Relaxed surfaces of Mg5Zn2O7 (C2/m)

Miller indices refer to the conventional cell with roughly a = 9.9 Å, b = 3.0 Å, c = 9.0 Å, beta = 95.8°. A slab's termination, or an adsorbate's site, needn't be the most stable one. Unless it was free, the lattice is the bulk crystal's, which may come from another functional.

A (311) slab (25 Mg, 35 O and 10 Zn atoms), relaxed in r2SCAN:
70
Lattice="6.6766 0 0 1.3467 9.3465 0 0 0 22.8252" pbc="T T F"
O 6.671 0 7.131
O 1.346 2.672 7.145
Zn 2.015 0.668 7.204
O 4.026 1.328 7.172
Mg 6.026 2.002 7.202
Zn 3.361 3.333 7.214
O 5.38 4.007 7.179
Mg 0.702 4.683 7.224
O 2.685 5.344 7.185
Mg 4.689 5.984 7.221
O 6.692 6.677 7.177
Mg 2.016 7.36 7.219
O 4.017 7.993 7.173
Mg 6.008 8.665 7.201
Zn 0.002 0.004 9.28
O 2.034 0.654 9.328
Mg 4.013 1.335 9.292
O 5.994 2.013 9.276
Zn 1.355 2.666 9.29
O 3.379 3.343 9.337
Mg 5.366 4.009 9.305
O 0.676 4.692 9.307
Mg 2.688 5.321 9.304
O 4.686 6.006 9.304
Mg 6.685 6.69 9.301
O 2.019 7.319 9.3
Mg 4.008 8.003 9.29
O 5.998 8.672 9.272
Mg 2.007 0.667 11.413
O 3.991 1.344 11.397
Zn 6.02 1.998 11.415
O 1.367 2.678 11.437
Mg 3.36 3.342 11.426
O 5.35 4.025 11.418
Mg 0.68 4.657 11.411
O 2.68 5.34 11.413
Mg 4.68 6.023 11.414
O 6.687 6.655 11.407
Mg 2.001 7.337 11.399
O 3.993 8.002 11.388
Zn 6.017 8.682 11.41
O 1.369 9.336 11.428
O 1.979 0.679 13.497
Zn 4.011 1.329 13.545
Mg 1.352 2.677 13.535
O 3.342 3.36 13.525
Mg 5.352 3.99 13.524
O 0.674 4.674 13.521
Mg 2.672 5.359 13.521
O 4.684 5.988 13.518
Mg 6.671 6.67 13.52
O 1.981 7.336 13.488
Zn 4.005 8.014 13.535
O 6.043 8.667 13.549
Mg 1.347 9.345 13.533
O 6.039 2.008 13.553
Zn 1.999 0.665 15.621
Mg 6.029 2.014 15.624
Mg 3.344 3.32 15.606
O 5.345 4.002 15.648
Mg 7.348 4.696 15.604
O 2.675 5.336 15.64
Mg 4.659 5.997 15.601
O 6.657 6.673 15.646
Zn 2 7.347 15.611
Mg 6.011 8.677 15.623
O 6.664 0.005 15.654
O 4.019 1.333 15.694
O 1.343 2.687 15.652
O 4.015 8.008 15.681

A (10-2) slab (25 Mg, 35 O and 10 Zn atoms), relaxed in r2SCAN:
70
Lattice="2.9887 0 0 0 20.8956 0 0 0 22.8033" pbc="T T F"
O 0 8.955 7.135
O 0 14.942 7.139
O 0 0.017 7.168
Mg 1.494 1.504 7.209
O 0 2.985 7.166
Mg 1.494 4.477 7.201
O 0 5.969 7.17
Mg 1.494 7.458 7.221
Mg 1.494 10.443 7.202
O 0 11.93 7.165
Zn 1.494 13.429 7.196
Mg 1.494 16.426 7.211
O 0 17.906 7.168
Zn 1.494 19.41 7.197
O 1.494 1.492 9.292
Mg 0 2.983 9.297
O 1.494 4.47 9.275
Mg 0 5.953 9.291
O 1.494 7.426 9.297
Zn 0 8.956 9.279
O 1.494 10.487 9.273
Mg 0 11.957 9.293
O 1.494 13.415 9.319
Zn 0 14.935 9.275
O 1.494 16.469 9.286
Mg 0 17.943 9.289
O 1.494 19.416 9.324
Mg 0 20.892 9.279
Mg 1.494 1.475 11.397
O 0 2.951 11.398
Zn 1.494 4.474 11.407
O 0 6.001 11.39
Mg 1.494 7.471 11.402
O 0 8.941 11.414
Zn 1.494 10.468 11.397
O 0 11.991 11.405
Mg 1.494 13.467 11.406
O 0 14.944 11.417
Mg 1.494 16.43 11.381
O 0 17.919 11.402
Mg 1.494 19.408 11.422
O 0 20.893 11.387
Zn 0 0.007 13.529
O 1.494 1.527 13.484
Mg 0 2.986 13.511
O 1.494 4.455 13.53
Zn 0 5.986 13.524
O 1.494 7.516 13.506
Mg 0 8.989 13.512
O 1.494 10.472 13.528
Mg 0 11.959 13.506
O 1.494 13.451 13.511
Mg 0 14.946 13.524
O 1.494 16.422 13.479
Mg 0 17.895 13.515
O 1.494 19.369 13.517
Zn 1.494 1.513 15.607
O 0 3.012 15.638
Mg 1.494 4.5 15.601
Mg 1.494 7.484 15.582
O 0 8.973 15.633
Mg 1.494 10.466 15.602
O 0 11.957 15.638
Mg 1.494 13.438 15.594
O 0 14.925 15.636
Zn 1.494 16.427 15.606
O 0 17.932 15.635
Mg 1.494 19.412 15.592
O 0 0 15.664
O 0 5.987 15.668

A (20-3) slab (40 Mg, 56 O and 16 Zn atoms), relaxed in r2SCAN with the first 42 atoms held:
112
Lattice="5.9775 0 0 1.4944 16.5558 0 0 0 24.9745" pbc="T T F"
Zn 2.989 9.419 10.592
Zn 5.977 9.419 10.592
O 1.494 7.906 10.784
O 4.483 7.906 10.784
Mg 2.989 6.444 10.967
Mg 5.977 6.444 10.967
O 1.494 4.974 11.139
O 4.483 4.974 11.139
Mg 2.989 3.506 11.364
Mg 5.977 3.506 11.364
O 1.494 2.024 11.54
O 4.483 2.024 11.54
Mg 2.989 0.542 11.715
Mg 5.977 0.542 11.715
O 2.989 15.63 11.94
O 5.977 15.63 11.94
Mg 1.494 14.16 12.112
Mg 4.483 14.16 12.112
O 2.989 12.698 12.295
O 5.977 12.698 12.295
Zn 1.494 11.185 12.487
Zn 4.483 11.185 12.487
O 2.989 9.674 12.702
O 5.977 9.674 12.702
Mg 1.494 8.217 12.871
Mg 4.483 8.217 12.871
O 2.989 6.76 13.04
O 5.977 6.76 13.04
Zn 1.494 5.249 13.255
Zn 4.483 5.249 13.255
O 2.989 3.736 13.448
O 5.977 3.736 13.448
Mg 1.494 2.275 13.631
Mg 4.483 2.275 13.631
O 2.989 0.805 13.803
O 5.977 0.805 13.803
Mg 2.989 15.892 14.028
Mg 5.977 15.892 14.028
O 1.494 14.41 14.203
O 4.483 14.41 14.203
Mg 2.989 12.929 14.378
Mg 5.977 12.929 14.378
Zn 5.978 2.388 7.244
O 1.443 1.213 7.345
O 4.535 1.213 7.345
Mg 4.483 16.521 7.526
Mg 1.495 16.338 7.616
O 3.001 14.964 7.719
O 5.967 14.964 7.719
Zn 1.494 13.503 7.959
Zn 4.483 13.537 7.954
O 2.988 12.046 8.119
O 5.977 12.046 8.119
Mg 1.495 10.603 8.338
Mg 4.482 10.61 8.335
O 2.989 9.133 8.452
O 5.977 9.133 8.451
Mg 1.492 7.69 8.726
Mg 4.486 7.691 8.726
O 2.988 6.213 8.859
O 5.977 6.2 8.865
O 5.977 3.308 9.039
Mg 1.53 4.766 9.084
Mg 4.448 4.767 9.085
O 2.989 3.301 9.301
Mg 1.566 1.759 9.367
Mg 4.412 1.759 9.366
O 2.989 0.292 9.63
O 5.978 0.3 9.657
Zn 2.994 15.33 9.823
Zn 5.973 15.33 9.824
O 1.494 13.824 10.063
O 4.483 13.825 10.069
Mg 2.99 12.382 10.219
Mg 5.976 12.382 10.219
O 1.494 10.92 10.388
O 4.483 10.92 10.388
O 1.494 11.473 14.591
O 4.483 11.474 14.59
Mg 2.988 9.999 14.762
Mg 5.978 9.999 14.762
O 1.495 8.548 14.937
O 4.483 8.551 14.94
Zn 2.985 7.028 15.16
Zn 5.981 7.028 15.159
O 4.483 5.504 15.328
O 1.495 5.508 15.363
Mg 2.925 4.044 15.607
Mg 6.042 4.045 15.608
O 1.494 2.496 15.679
Zn 2.949 1.024 15.897
Zn 6.018 1.023 15.897
O 4.483 2.514 15.915
O 2.989 16.112 16.132
O 5.978 16.143 16.126
Mg 1.492 14.647 16.268
Mg 4.486 14.648 16.268
O 2.989 13.21 16.498
O 5.978 13.214 16.499
Mg 1.495 11.732 16.649
Mg 4.483 11.739 16.647
O 2.989 10.289 16.862
O 5.978 10.29 16.863
Mg 1.495 8.801 16.999
Mg 4.483 8.834 16.996
O 2.983 7.391 17.262
O 5.984 7.392 17.262
Mg 4.484 6.005 17.375
Mg 1.495 5.828 17.459
O 3.043 4.573 17.631
O 5.924 4.573 17.631
Zn 4.484 3.388 17.734
